Relaxed structures: I41/amd HfSiO4(101) on F-43m InSb(110)

2 cells of HfSiO4(101) on 2 of InSb(110), with [010] along [001]; the film is strained by +4.2% and −0.4% in the plane and −1.6% along its normal. The learned potential PET-MAD placed the film on the substrate, for up to three pairs of terminations. DFT then relaxed up to 6 Å on each side of the interface, with the rest of the substrate held and the rest of the film rigid, and the same atoms of each slab alone.

The strained slab of I41/amd HfSiO4(101) alone (20 Hf, 80 O and 20 Si atoms), relaxed in r2SCAN+rVV10:
120
Lattice="0 6.5275 0 -9.2313 0 0 0 0 33.6" pbc="T T F"
O -8.93 2.297 6.66
O -4.313 2.968 6.662
O -4.315 5.561 6.66
O -8.928 6.232 6.662
Hf -4.01 1.001 6.85
Hf -8.625 4.264 6.85
O -6.05 1.002 7.101
O -1.434 4.265 7.101
Si -0.321 1.001 7.396
Si -4.936 4.264 7.396
O -2.01 0.999 7.474
O -6.626 4.263 7.474
Si -5.991 1 8.68
Si -1.376 4.264 8.68
O -4.311 1 8.844
O -8.926 4.263 8.844
O -0.122 1.003 9.057
O -4.738 4.267 9.056
O -6.721 2.211 9.473
O -2.111 3.054 9.469
O -2.106 5.474 9.473
O -6.727 6.318 9.469
Hf -2.33 1.001 9.777
Hf -6.946 4.265 9.777
Hf -8.058 1.003 10.796
Hf -3.443 4.267 10.796
O -3.716 2.215 11.145
O -8.321 3.058 11.14
O -8.331 5.479 11.145
O -3.706 6.321 11.14
O -1.058 1.003 11.4
O -5.674 4.266 11.4
O -6.123 0.982 11.917
Si -4.485 1.001 11.909
O -1.508 4.246 11.917
Si -9.101 4.264 11.909
O -8.453 1.021 13.005
Si -0.859 0.998 13.013
Si -5.475 4.262 13.013
O -3.837 4.285 13.005
O -4.261 1.001 13.511
O -8.877 4.264 13.511
O -1.599 2.203 13.821
O -6.226 3.049 13.805
O -6.215 5.467 13.821
O -1.61 6.313 13.805
Hf -6.554 0.998 14.099
Hf -1.939 4.262 14.099
Hf -2.969 1.001 15.164
Hf -7.585 4.265 15.164
O -3.313 3.059 15.437
O -7.929 6.323 15.437
O -7.909 2.213 15.461
O -3.293 5.477 15.461
O -5.262 0.993 15.753
O -0.646 4.257 15.753
Si -8.664 1.001 16.25
O -1.07 0.982 16.259
O -5.686 4.246 16.259
Si -4.048 4.264 16.25
O -3.4 1.021 17.347
O -8.015 4.285 17.347
Si -5.037 0.998 17.355
Si -0.422 4.262 17.355
O -8.44 1.001 17.852
O -3.824 4.264 17.852
O -1.173 3.049 18.146
O -5.788 6.313 18.146
O -5.778 2.203 18.163
O -1.162 5.467 18.163
Hf -1.501 0.998 18.441
Hf -6.117 4.262 18.441
Hf -7.147 1.001 19.505
Hf -2.531 4.265 19.505
O -2.856 2.213 19.803
O -7.492 3.059 19.779
O -7.471 5.477 19.803
O -2.876 6.323 19.779
O -0.208 0.993 20.094
O -4.824 4.257 20.094
O -5.249 0.982 20.6
Si -3.611 1.001 20.592
O -0.633 4.246 20.6
Si -8.226 4.264 20.592
Si -9.216 0.998 21.696
O -7.578 1.021 21.688
Si -4.6 4.262 21.696
O -2.962 4.285 21.688
O -3.386 1.001 22.194
O -8.002 4.264 22.194
O -0.761 2.207 22.46
O -5.366 3.048 22.459
O -5.377 5.471 22.46
O -0.75 6.311 22.459
Hf -5.633 0.996 22.814
Hf -1.017 4.26 22.814
Hf -2.135 0.998 23.831
Hf -6.751 4.262 23.831
O -6.956 2.208 24.144
O -2.349 3.054 24.139
O -2.34 5.472 24.144
O -6.964 6.317 24.139
O -4.326 0.994 24.54
O -8.942 4.258 24.54
O -0.146 1.002 24.758
O -4.762 4.266 24.758
Si -7.698 1 24.932
Si -3.082 4.264 24.932
O -2.453 1 26.137
O -7.068 4.264 26.137
Si -4.143 1 26.208
Si -8.759 4.264 26.208
O -7.642 1 26.512
O -3.026 4.264 26.512
Hf -0.452 1.001 26.75
Hf -5.067 4.264 26.75
O -4.77 2.298 26.927
O -0.155 2.968 26.933
O -0.154 5.561 26.927
O -4.771 6.232 26.933
